Relaxed crystal structures

MgSnTe2 (R-3m), relaxed in r2SCAN+rVV10:
{"group": "R-3m", "cell": {"a": 4.354, "c": 21.33}, "sites": [["Mg", "3a", 0, 0, 0], ["Sn", "3b", 0, 0, 0.5], ["Te", "6c", 0, 0, 0.2569]]}

CaSnTe2 (R-3m), relaxed in r2SCAN+rVV10:
{"group": "R-3m", "cell": {"a": 4.491, "c": 22.24}, "sites": [["Ca", "3a", 0, 0, 0], ["Sn", "3b", 0, 0, 0.5], ["Te", "6c", 0, 0, 0.2504]]}

Ca2MgSnTe4 (R-3m), relaxed in r2SCAN+rVV10:
{"group": "R-3m", "cell": {"a": 4.404, "c": 43.714}, "sites": [["Mg", "3a", 0, 0, 0], ["Sn", "3b", 0, 0, 0.5], ["Ca", "6c", 0, 0, 0.253], ["Te", "6c", 0, 0, 0.1233], ["Te", "6c", 0, 0, 0.3705]]}

Mg2SnTe2I2 (R-3m), relaxed in r2SCAN+rVV10:
{"group": "R-3m", "cell": {"a": 4.275, "c": 41.978}, "sites": [["Sn", "3a", 0, 0, 0], ["Mg", "6c", 0, 0, 0.4196], ["Te", "6c", 0, 0, 0.2867], ["I", "6c", 0, 0, 0.125]]}

Mg2SnTe2I2 (P-3m1), relaxed in r2SCAN+rVV10:
{"group": "P-3m1", "cell": {"a": 4.263, "c": 14.108}, "sites": [["Sn", "1a", 0, 0, 0], ["Te", "2d", "1/3", "2/3", 0.142], ["Mg", "2c", 0, 0, 0.2617], ["I", "2d", "1/3", "2/3", 0.6237]]}

Mg2SnSe2I2 (R-3m), relaxed in r2SCAN+rVV10:
{"group": "R-3m", "cell": {"a": 4.091, "c": 40.811}, "sites": [["Sn", "3a", 0, 0, 0], ["Mg", "6c", 0, 0, 0.415], ["Se", "6c", 0, 0, 0.2879], ["I", "6c", 0, 0, 0.1231]]}

Mg4Sn2Te3I6 (P-3m1), relaxed in r2SCAN+rVV10:
{"group": "P-3m1", "cell": {"a": 4.262, "c": 31.407}, "sites": [["Te", "1a", 0, 0, 0], ["Sn", "2d", "1/3", "2/3", 0.061], ["Te", "2d", "1/3", "2/3", 0.8765], ["Mg", "2c", 0, 0, 0.1767], ["I", "2d", "1/3", "2/3", 0.2286], ["I", "2d", "1/3", "2/3", 0.6598], ["Mg", "2c", 0, 0, 0.3922], ["I", "2d", "1/3", "2/3", 0.4441]]}

Mg3SnTe2I4 (R-3m), relaxed in r2SCAN+rVV10:
{"group": "R-3m", "cell": {"a": 4.241, "c": 62.611}, "sites": [["Sn", "3a", 0, 0, 0], ["Mg", "3b", 0, 0, 0.5], ["Mg", "6c", 0, 0, 0.3916], ["Te", "6c", 0, 0, 0.3018], ["I", "6c", 0, 0, 0.0844], ["I", "6c", 0, 0, 0.1928]]}

Mg5Sn2Se3I8 (P-3m1), relaxed in r2SCAN+rVV10:
{"group": "P-3m1", "cell": {"a": 4.14, "c": 37.706}, "sites": [["Se", "1a", 0, 0, 0], ["Sn", "2d", "1/3", "2/3", 0.047], ["Se", "2d", "1/3", "2/3", 0.9044], ["Mg", "2c", 0, 0, 0.1344], ["I", "2d", "1/3", "2/3", 0.1788], ["I", "2d", "1/3", "2/3", 0.7272], ["Mg", "2c", 0, 0, 0.3172], ["I", "2d", "1/3", "2/3", 0.3616], ["I", "2d", "1/3", "2/3", 0.5444], ["Mg", "1b", 0, 0, 0.5]]}

Ca3MgSnTe5 (R3m), relaxed in r2SCAN+rVV10:
{"group": "R3m", "cell": {"a": 4.428, "c": 54.464}, "sites": [["Sn", "3a", 0, 0, 0], ["Mg", "3a", 0, 0, 0.3978], ["Ca", "3a", 0, 0, 0.1966], ["Ca", "3a", 0, 0, 0.5978], ["Ca", "3a", 0, 0, 0.7953], ["Te", "3a", 0, 0, 0.094], ["Te", "3a", 0, 0, 0.2988], ["Te", "3a", 0, 0, 0.4959], ["Te", "3a", 0, 0, 0.7015], ["Te", "3a", 0, 0, 0.8973]]}

Ca3MgSnTe5 (P63mc), relaxed in r2SCAN+rVV10:
{"group": "P6_3mc", "cell": {"a": 4.42, "c": 36.479}, "sites": [["Sn", "2b", "1/3", "2/3", 0], ["Te", "2a", 0, 0, 0.0522], ["Mg", "2b", "1/3", "2/3", 0.5958], ["Te", "2b", "1/3", "2/3", 0.1413], ["Ca", "2b", "1/3", "2/3", 0.6941], ["Te", "2a", 0, 0, 0.2448], ["Ca", "2b", "1/3", "2/3", 0.2956], ["Te", "2b", "1/3", "2/3", 0.8465], ["Ca", "2a", 0, 0, 0.3971], ["Te", "2b", "1/3", "2/3", 0.4484]]}

Ca3MgSnTe5 (Imm2), relaxed in r2SCAN+rVV10:
{"group": "Imm2", "cell": {"a": 4.423, "b": 6.298, "c": 22.195}, "sites": [["Sn", "2a", 0, 0, 0], ["Mg", "2a", 0, 0, 0.1976], ["Ca", "2a", 0, 0, 0.3936], ["Ca", "2a", 0, 0, 0.5977], ["Ca", "2a", 0, 0, 0.7951], ["Te", "2b", 0, 0.5, 0.6052], ["Te", "2b", 0, 0.5, 0.7897], ["Te", "2b", 0, 0.5, 0.9956], ["Te", "2b", 0, 0.5, 0.1969], ["Te", "2b", 0, 0.5, 0.398]]}

Ca3MgSnTe5 (R3m), relaxed in r2SCAN:
{"group": "R3m", "cell": {"a": 4.456, "c": 109.281}, "sites": [["Sn", "3a", 0, 0, 0], ["Sn", "3a", 0, 0, 0.3979], ["Mg", "3a", 0, 0, 0.699], ["Mg", "3a", 0, 0, 0.0967], ["Ca", "3a", 0, 0, 0.7955], ["Ca", "3a", 0, 0, 0.4962], ["Ca", "3a", 0, 0, 0.1969], ["Ca", "3a", 0, 0, 0.8975], ["Ca", "3a", 0, 0, 0.5982], ["Ca", "3a", 0, 0, 0.2989], ["Te", "3a", 0, 0, 0.3509], ["Te", "3a", 0, 0, 0.0471], ["Te", "3a", 0, 0, 0.7485], ["Te", "3a", 0, 0, 0.4449], ["Te", "3a", 0, 0, 0.1459], ["Te", "3a", 0, 0, 0.8465], ["Te", "3a", 0, 0, 0.5472], ["Te", "3a", 0, 0, 0.2479], ["Te", "3a", 0, 0, 0.9486], ["Te", "3a", 0, 0, 0.6494]]}

Ca3MgSnTe5 (R-3m), relaxed in r2SCAN:
{"group": "R-3m", "cell": {"a": 4.454, "c": 109.429}, "sites": [["Te", "3a", 0, 0, 0], ["Te", "3b", 0, 0, 0.5], ["Mg", "6c", 0, 0, 0.3486], ["Sn", "6c", 0, 0, 0.0473], ["Ca", "6c", 0, 0, 0.2516], ["Ca", "6c", 0, 0, 0.449], ["Ca", "6c", 0, 0, 0.1497], ["Te", "6c", 0, 0, 0.3034], ["Te", "6c", 0, 0, 0.3979], ["Te", "6c", 0, 0, 0.0987], ["Te", "6c", 0, 0, 0.2006]]}

Ca3MgSnTe5 (P3m1), relaxed in r2SCAN:
{"group": "P3m1", "cell": {"a": 4.447, "c": 36.61}, "sites": [["Sn", "1a", 0, 0, 0], ["Te", "1b", "1/3", "2/3", 0.0524], ["Mg", "1c", "2/3", "1/3", 0.0958], ["Te", "1a", 0, 0, 0.1409], ["Sn", "1c", "2/3", "1/3", 0.1944], ["Te", "1b", "1/3", "2/3", 0.2466], ["Mg", "1a", 0, 0, 0.2901], ["Te", "1c", "2/3", "1/3", 0.3357], ["Ca", "1a", 0, 0, 0.3885], ["Te", "1b", "1/3", "2/3", 0.4393], ["Ca", "1c", "2/3", "1/3", 0.4901], ["Te", "1a", 0, 0, 0.5411], ["Ca", "1b", "1/3", "2/3", 0.5918], ["Te", "1c", "2/3", "1/3", 0.6428], ["Ca", "1a", 0, 0, 0.6935], ["Te", "1b", "1/3", "2/3", 0.7446], ["Ca", "1c", "2/3", "1/3", 0.7953], ["Te", "1a", 0, 0, 0.8463], ["Ca", "1b", "1/3", "2/3", 0.8969], ["Te", "1c", "2/3", "1/3", 0.9485]]}

Ca3MgSnTe5 (P3m1), relaxed in r2SCAN+rVV10:
{"group": "P3m1", "cell": {"a": 4.425, "c": 36.391}, "sites": [["Sn", "1a", 0, 0, 0], ["Te", "1b", "1/3", "2/3", 0.0523], ["Mg", "1c", "2/3", "1/3", 0.0957], ["Te", "1a", 0, 0, 0.1408], ["Sn", "1c", "2/3", "1/3", 0.1943], ["Te", "1b", "1/3", "2/3", 0.2464], ["Mg", "1a", 0, 0, 0.2899], ["Te", "1c", "2/3", "1/3", 0.3355], ["Ca", "1a", 0, 0, 0.3883], ["Te", "1b", "1/3", "2/3", 0.4392], ["Ca", "1c", "2/3", "1/3", 0.4899], ["Te", "1a", 0, 0, 0.541], ["Ca", "1b", "1/3", "2/3", 0.5917], ["Te", "1c", "2/3", "1/3", 0.6427], ["Ca", "1a", 0, 0, 0.6935], ["Te", "1b", "1/3", "2/3", 0.7445], ["Ca", "1c", "2/3", "1/3", 0.7953], ["Te", "1a", 0, 0, 0.8463], ["Ca", "1b", "1/3", "2/3", 0.897], ["Te", "1c", "2/3", "1/3", 0.9485]]}

Ca3MgSnTe5 (R-3m), relaxed in r2SCAN+rVV10:
{"group": "R-3m", "cell": {"a": 4.43, "c": 108.569}, "sites": [["Te", "3a", 0, 0, 0], ["Te", "3b", 0, 0, 0.5], ["Sn", "6c", 0, 0, 0.3503], ["Mg", "6c", 0, 0, 0.0493], ["Ca", "6c", 0, 0, 0.2519], ["Ca", "6c", 0, 0, 0.4489], ["Ca", "6c", 0, 0, 0.1496], ["Te", "6c", 0, 0, 0.2989], ["Te", "6c", 0, 0, 0.3974], ["Te", "6c", 0, 0, 0.0985], ["Te", "6c", 0, 0, 0.2008]]}

Ca3MgSnTe5 (P3m1), relaxed in r2SCAN+rVV10:
{"group": "P3m1", "cell": {"a": 4.493, "c": 18.671}, "sites": [["Sn", "1a", 0, 0, 0], ["Te", "1b", "1/3", "2/3", 0.0892], ["Mg", "1b", "1/3", "2/3", 0.2304], ["Te", "1c", "2/3", "1/3", 0.3004], ["Ca", "1a", 0, 0, 0.4084], ["Te", "1b", "1/3", "2/3", 0.4998], ["Ca", "1c", "2/3", "1/3", 0.6047], ["Te", "1a", 0, 0, 0.6962], ["Ca", "1b", "1/3", "2/3", 0.8007], ["Te", "1c", "2/3", "1/3", 0.8931]]}
